Relaxed surfaces of Pd3Te4 (R-3m)

Miller indices refer to the conventional cell with roughly a = 4.0 Å, c = 34.9 Å. A slab's termination, or an adsorbate's site, needn't be the most stable one. Unless it was free, the lattice is the bulk crystal's, which may come from another functional.

A (0001) slab (Pd3Te4), relaxed in r2SCAN+rVV10 with the first 3 atoms held:
7
Lattice="4.0251 0 0 -2.0125 3.4858 0 0 0 23.3561" pbc="T T F"
Pd 2.013 1.162 9.725
Te 0 0 10.942
Te 0 2.324 13.47
Te 0 0 7.162
Pd 0 2.324 8.365
Pd 2.013 1.162 14.836
Te 0 0 16.208
